Relaxed crystal structures

BaMn(CO3)F2 (P63/m), relaxed in r2SCAN+rVV10:
{"group": "P6_3/m", "cell": {"a": 4.893, "c": 9.706}, "sites": [["Ba", "2b", 0, 0, 0], ["Mn", "2c", "1/3", "2/3", 0.25], ["C", "2d", "2/3", "1/3", 0.25], ["O", "6h", 0.3718, 0.1268, 0.25], ["F", "4f", "1/3", "2/3", 0.0403]]}

BaCu(CO3)F2 (P63/m), relaxed in r2SCAN+rVV10:
{"group": "P6_3/m", "cell": {"a": 4.888, "c": 9.373}, "sites": [["Ba", "2b", 0, 0, 0], ["Cu", "2c", "1/3", "2/3", 0.25], ["C", "2d", "2/3", "1/3", 0.25], ["O", "6h", 0.3787, 0.1074, 0.25], ["F", "4f", "1/3", "2/3", 0.0482]]}

BaZn(CO3)F2 (P63/m), no spin, relaxed in r2SCAN+rVV10:
{"group": "P6_3/m", "cell": {"a": 4.833, "c": 9.683}, "sites": [["Ba", "2b", 0, 0, 0], ["Zn", "2c", "1/3", "2/3", 0.25], ["C", "2d", "2/3", "1/3", 0.25], ["O", "6h", 0.376, 0.1039, 0.25], ["F", "4f", "1/3", "2/3", 0.0434]]}

BaMn(CO3)2 (P63/m), relaxed in r2SCAN+rVV10:
{"group": "P6_3/m", "cell": {"a": 5.072, "c": 11.467}, "sites": [["Ba", "2d", "2/3", "1/3", 0.25], ["Mn", "2b", 0, 0, 0], ["C", "4f", "1/3", "2/3", 0.1103], ["O", "12i", 0.2499, 0.382, 0.1132]]}

BaTi(BO3)2 (P63/m), no spin, relaxed in r2SCAN+rVV10:
{"group": "P6_3/m", "cell": {"a": 5.019, "c": 10.95}, "sites": [["Ba", "2d", "2/3", "1/3", 0.25], ["Ti", "2b", 0, 0, 0], ["B", "4f", "1/3", "2/3", 0.0994], ["O", "12i", 0.2311, 0.3577, 0.1045]]}

BaZr(BO3)2 (P63/m), relaxed in r2SCAN+rVV10:
{"group": "P6_3/m", "cell": {"a": 5.163, "c": 11.299}, "sites": [["Ba", "2d", "2/3", "1/3", 0.25], ["Zr", "2b", 0, 0, 0], ["B", "4f", "1/3", "2/3", 0.1063], ["O", "12i", 0.2458, 0.3685, 0.1093]]}

BaCO3 (P63/m), relaxed in r2SCAN+rVV10:
{"group": "P6_3/m", "cell": {"a": 5.01, "c": 7.346}, "sites": [["Ba", "2b", 0, 0, 0], ["C", "2c", "1/3", "2/3", 0.25], ["O", "6h", 0.3674, 0.428, 0.25]]}

BaZrF6 (P63/m), relaxed in r2SCAN+rVV10:
{"group": "P6_3/m", "cell": {"a": 5.44, "c": 11.313}, "sites": [["Ba", "2d", "2/3", "1/3", 0.25], ["Zr", "2b", 0, 0, 0], ["F", "12i", 0.2825, 0.3083, 0.1067]]}

Ba3BAs3 (P63/m), relaxed in r2SCAN+rVV10:
{"group": "P6_3/m", "cell": {"a": 8.992, "c": 6.674}, "sites": [["Ba", "6h", 0.3725, 0.2824, 0.25], ["B", "2c", "1/3", "2/3", 0.25], ["As", "6h", 0.1168, 0.4238, 0.25]]}
